Relaxed surfaces of CaSiO3 (C2/c)

Miller indices refer to the conventional cell with roughly a = 11.8 Å, b = 6.9 Å, c = 10.5 Å, beta = 111.2°. A slab's termination, or an adsorbate's site, needn't be the most stable one. Unless it was free, the lattice is the bulk crystal's, which may come from another functional.

A (10-1) slab (30 Ca, 90 O and 30 Si atoms), relaxed in r2SCAN with the first 54 atoms held:
150
Lattice="6.8461 0 0 0 12.6455 0 0 0 38.4677" pbc="T T F"
O 6.154 2.271 15.498
O 0.382 5.047 15.528
O 4.115 8.594 15.498
O 3.041 11.37 15.528
O 1.327 0.668 15.702
O 2.096 6.991 15.702
Si 6.523 0.775 15.881
Si 3.746 7.098 15.881
Ca 5.198 4.23 16.143
Ca 5.071 10.553 16.143
O 2.768 3.423 16.657
O 0.655 9.746 16.657
O 6.191 0.002 17.237
O 4.078 6.325 17.237
Ca 1.648 5.518 17.751
Ca 1.775 11.841 17.751
Si 3.1 2.65 18.013
Si 0.323 8.973 18.013
O 4.75 2.758 18.192
O 5.519 9.08 18.192
O 2.731 1.154 18.396
O 6.464 4.701 18.366
O 0.692 7.477 18.396
O 3.805 11.024 18.366
Ca 5.135 0.418 19.234
O 2.451 3.579 19.234
Si 5.756 3.579 19.234
Ca 5.135 6.74 19.234
O 0.972 9.902 19.234
Si 4.513 9.902 19.234
O 6.464 2.456 20.102
O 2.731 6.003 20.072
O 3.805 8.779 20.102
O 0.692 12.326 20.072
O 4.75 4.4 20.275
O 5.519 10.723 20.275
Si 3.1 4.508 20.455
Si 0.323 10.83 20.455
Ca 1.648 1.64 20.717
Ca 1.775 7.963 20.717
O 4.078 0.833 21.231
O 6.191 7.156 21.231
O 2.768 3.734 21.81
O 0.655 10.057 21.81
Ca 5.198 2.927 22.324
Ca 5.071 9.25 22.324
Si 3.746 0.06 22.587
Si 6.523 6.382 22.587
O 2.096 0.167 22.766
O 1.327 6.49 22.766
O 0.382 2.111 22.939
O 3.041 8.434 22.939
O 6.154 4.887 22.969
O 4.115 11.209 22.969
O 0.943 2.387 7.667
O 2.48 8.71 7.667
Ca 1.891 4.135 8.702
Ca 1.532 10.458 8.702
Si 0.418 1.451 8.809
Si 3.006 7.774 8.809
O 5.604 1.46 9.02
O 4.665 7.783 9.02
O 2.642 6.233 9.085
O 0.781 12.556 9.085
O 3.919 3.577 9.281
O 6.35 9.899 9.281
Si 4.589 2.322 9.993
Si 5.68 8.645 9.993
Ca 5.005 5.556 10.114
Ca 5.264 11.879 10.114
O 0.992 2.205 10.227
O 2.431 8.528 10.227
O 3.817 1.178 10.796
O 0.628 4.721 10.754
O 6.452 7.5 10.796
O 2.795 11.044 10.754
O 5.52 3.079 11.16
O 4.749 9.402 11.16
Si 0.31 3.248 11.307
Si 3.113 9.57 11.307
Ca 1.856 0.381 11.503
Ca 1.567 6.703 11.503
O 4.048 5.972 12.068
O 6.221 12.295 12.068
O 0.64 2.655 12.745
O 2.783 8.978 12.745
Ca 5.094 1.803 13.197
Ca 5.175 8.126 13.197
Si 3.727 5.229 13.445
Si 6.542 11.552 13.445
O 2.079 5.346 13.606
O 1.344 11.669 13.606
O 3.062 0.953 13.775
O 4.102 3.741 13.844
O 0.361 7.276 13.775
O 6.167 10.064 13.844
O 4.382 6.174 14.647
O 5.887 12.497 14.647
Ca 1.71 3.009 14.676
Si 1.083 6.172 14.656
Ca 1.713 9.332 14.676
Si 2.34 12.495 14.656
Si 1.083 0.986 23.811
O 4.382 0.984 23.82
Ca 1.71 4.148 23.792
Si 2.34 7.309 23.811
O 5.887 7.306 23.82
Ca 1.713 10.471 23.792
O 4.102 3.417 24.624
O 6.167 9.739 24.624
O 3.062 6.205 24.692
O 0.361 12.528 24.692
O 2.079 1.812 24.861
O 1.344 8.135 24.861
Si 3.727 1.929 25.023
Si 6.542 8.251 25.023
Ca 5.094 5.355 25.27
Ca 5.175 11.678 25.27
O 0.64 4.502 25.722
O 2.783 10.825 25.722
O 4.048 1.185 26.4
O 6.221 7.508 26.4
Ca 1.567 0.454 26.965
Ca 1.856 6.777 26.965
Si 0.31 3.91 27.161
Si 3.113 10.233 27.161
O 5.52 4.079 27.308
O 4.749 10.402 27.308
O 0.628 2.436 27.714
O 3.817 5.98 27.671
O 2.795 8.759 27.714
O 6.452 12.303 27.671
O 0.992 4.953 28.24
O 2.431 11.276 28.24
Ca 5.005 1.601 28.353
Ca 5.264 7.924 28.353
Si 4.589 4.835 28.474
Si 5.68 11.158 28.474
O 3.919 3.581 29.187
O 6.35 9.904 29.187
O 2.642 0.924 29.382
O 5.604 5.697 29.448
O 0.781 7.247 29.382
O 4.665 12.02 29.448
Si 0.418 5.707 29.659
Si 3.006 12.03 29.659
Ca 1.891 3.023 29.765
Ca 1.532 9.345 29.765
O 0.943 4.771 30.801
O 2.48 11.093 30.801
